Relaxed crystal structures

Y5Ta2O12 (C2/m), relaxed in r2SCAN+rVV10:
{"group": "C2/m", "cell": {"a": 12.342, "b": 5.838, "c": 7.35, "beta": 107.44}, "sites": [["Y", "2a", 0, 0, 0], ["Y", "4i", 0.3014, 0, 0.1366], ["Y", "4i", 0.3083, 0, 0.6745], ["Ta", "4h", 0, 0.2426, 0.5], ["O", "4i", 0.0007, 0, 0.3064], ["O", "4i", 0.4992, 0, 0.6955], ["O", "8j", 0.154, 0.2504, 0.0739], ["O", "8j", 0.1651, 0.2657, 0.5845]]}

Ta2W2O11 (C2/m), relaxed in r2SCAN+rVV10:
{"group": "C2/m", "cell": {"a": 28.054, "b": 3.78, "c": 3.894, "beta": 89.83}, "sites": [["W", "4i", 0.0668, 0, 0.0654], ["Ta", "4i", 0.2012, 0, 0.9639], ["O", "2a", 0, 0, 0], ["O", "4i", 0.0665, 0, 0.5149], ["O", "4i", 0.067, 0.5, 1.0139], ["O", "4i", 0.1338, 0, -0.0009], ["O", "4i", 0.2018, 0, 0.4888], ["O", "4i", 0.2792, 0, 1.0029]]}

YB3O6 (Cccm), relaxed in r2SCAN+rVV10:
{"group": "Cccm", "cell": {"a": 6.253, "b": 7.951, "c": 7.806}, "sites": [["Y", "4a", 0, 0, 0.25], ["B", "4b", 0, 0.5, 0.25], ["B", "8l", 0.0729, 0.3191, 0], ["O", "8l", 0.0335, 0.8264, 0], ["O", "16m", 0.1455, 0.3987, 0.1488]]}

YB3O6 (C2/c), relaxed in r2SCAN+rVV10:
{"group": "C2/c", "cell": {"a": 7.775, "b": 6.275, "c": 7.757, "beta": 91.89}, "sites": [["Y", "4e", 0, -0.0148, 0.25], ["B", "4e", 0, 0.4869, 0.25], ["B", "8f", 0.3213, 0.0722, -0.0171], ["O", "8f", 0.1726, -0.0295, 0.0007], ["O", "8f", 0.4332, 0.1329, 0.1179], ["O", "8f", 0.3677, 0.15, -0.1804]]}

YB3O6 (P-1), relaxed in r2SCAN+rVV10:
{"group": "P-1", "cell": {"a": 4.948, "b": 5.341, "c": 7.637, "alpha": 91.5, "beta": 90.79, "gamma": 78.66}, "sites": [["Y", "2i", 0.0029, 0.925, 0.2538], ["B", "2i", 0.5249, 0.5112, 0.2458], ["B", "2i", 0.2529, 0.3466, 1.0061], ["B", "2i", 0.4541, 0.2373, 0.4666], ["O", "2i", 0.2446, 0.3965, 0.8264], ["O", "2i", 0.3006, 0.5406, 0.1179], ["O", "2i", 0.1847, 0.1278, 0.0483], ["O", "2i", 0.5993, 0.2473, 0.3082], ["O", "2i", 0.5955, 0.3158, 0.6119], ["O", "2i", 0.2109, 0.1635, 0.4767]]}

YB3O6 (P-1), relaxed in r2SCAN+rVV10:
{"group": "P-1", "cell": {"a": 5.061, "b": 5.374, "c": 7.71, "alpha": 89.05, "beta": 88.19, "gamma": 75.27}, "sites": [["Y", "2i", 0.9778, 0.901, 0.2367], ["B", "2i", 0.508, 0.513, 0.2511], ["B", "2i", 0.2642, 0.3328, 0.0125], ["B", "2i", 0.5568, 0.167, 0.4827], ["O", "2i", 0.2838, 0.3744, 0.8341], ["O", "2i", 0.2938, 0.5204, 0.1234], ["O", "2i", 0.1781, 0.1233, 0.055], ["O", "2i", 0.6273, 0.2548, 0.3116], ["O", "2i", 0.6398, 0.311, 0.6173], ["O", "2i", 0.282, 0.1125, 0.5044]]}

YB3O6 (P-1), relaxed in r2SCAN+rVV10:
{"group": "P-1", "cell": {"a": 4.613, "b": 5.732, "c": 7.917, "alpha": 92.62, "beta": 89.08, "gamma": 73.2}, "sites": [["Y", "2i", -0.0214, 0.886, 0.2267], ["B", "2i", 0.5477, 0.4816, 0.2613], ["B", "2i", 0.1053, 0.3741, 0.1375], ["B", "2i", 0.5461, 0.1631, 0.4874], ["O", "2i", 0.8312, 0.5288, 0.2044], ["O", "2i", 0.3218, 0.4983, 0.1292], ["O", "2i", 0.1398, 0.1465, 0.0745], ["O", "2i", 0.6173, 0.2388, 0.3242], ["O", "2i", 0.3905, 0.69, 0.3751], ["O", "2i", 0.2558, 0.0992, 0.5029]]}

YB3O6 (P-1), relaxed in r2SCAN+rVV10:
{"group": "P-1", "cell": {"a": 4.645, "b": 5.619, "c": 7.955, "alpha": 93.84, "beta": 88.13, "gamma": 77.35}, "sites": [["Y", "2i", 1.0211, 0.9016, 0.2594], ["B", "2i", 0.5643, 0.4849, 0.2533], ["B", "2i", 0.1092, 0.3865, 0.1366], ["B", "2i", 0.4458, 0.2348, 0.4683], ["O", "2i", 0.8392, 0.5415, 0.1954], ["O", "2i", 0.3268, 0.5222, 0.1363], ["O", "2i", 0.1395, 0.1527, 0.0868], ["O", "2i", 0.6078, 0.2376, 0.3156], ["O", "2i", 0.4335, 0.675, 0.3898], ["O", "2i", 0.2, 0.1475, 0.4762]]}

YB3O6 (Pbcn), relaxed in r2SCAN+rVV10:
{"group": "Pbcn", "cell": {"a": 8.223, "b": 6.05, "c": 7.732}, "sites": [["Y", "4c", 0, 0.0102, 0.25], ["B", "4c", 0, 0.513, 0.25], ["B", "8d", 0.1846, 0.3821, 0.5068], ["O", "8d", 0.0791, 0.3589, 0.3683], ["O", "8d", 0.1188, 0.3382, 0.6702], ["O", "8d", 0.1596, 0.0603, 0.9923]]}

YB3O6 (C2/c), relaxed in r2SCAN:
{"group": "C2/c", "cell": {"a": 10.712, "b": 4.404, "c": 16.49, "beta": 91.44}, "sites": [["Y", "8f", 0.2052, 0.0389, 0.0997], ["B", "8f", 0.9992, 0.4993, 0.1343], ["B", "8f", 0.9313, 0.0222, 0.0741], ["B", "8f", 0.1807, 0.5224, 0.2471], ["O", "8f", 0.0149, 0.8134, 0.106], ["O", "8f", 0.9889, 0.2984, 0.0621], ["O", "8f", 0.811, 0.9704, 0.0494], ["O", "8f", 0.8839, 0.4705, 0.1751], ["O", "8f", 0.1146, 0.4067, 0.1755], ["O", "8f", 0.203, 0.8511, 0.2373]]}

YB3O6 (P21/c), relaxed in r2SCAN+rVV10:
{"group": "P2_1/a", "cell": {"a": 7.753, "b": 7.987, "c": 6.145, "beta": 93.46}, "sites": [["Y", "4e", 0.0108, 0.792, 0.7671], ["B", "4e", 0.9918, 0.2221, 0.7284], ["B", "4e", 0.2703, 0.0627, 0.8609], ["B", "4e", 0.7254, 0.0636, 0.6293], ["O", "4e", 0.0939, 0.1023, 0.8695], ["O", "4e", 0.8866, 0.1221, 0.5697], ["O", "4e", 0.3876, 0.1929, 0.8831], ["O", "4e", 0.5894, 0.1733, 0.5905], ["O", "4e", 0.3069, 0.9028, 0.8292], ["O", "4e", 0.7182, 0.9107, 0.7142]]}

YB3O6 (P21/c), relaxed in r2SCAN:
{"group": "P2_1/a", "cell": {"a": 7.761, "b": 8.026, "c": 6.177, "beta": 93.12}, "sites": [["Y", "4e", 0.0114, 0.7894, 0.7665], ["B", "4e", 0.9924, 0.2238, 0.7291], ["B", "4e", 0.2692, 0.063, 0.8598], ["B", "4e", 0.7273, 0.064, 0.6297], ["O", "4e", 0.0937, 0.1042, 0.8689], ["O", "4e", 0.8875, 0.1252, 0.5708], ["O", "4e", 0.3882, 0.1911, 0.8839], ["O", "4e", 0.5898, 0.1713, 0.5921], ["O", "4e", 0.3048, 0.9035, 0.8274], ["O", "4e", 0.7213, 0.9112, 0.7124]]}
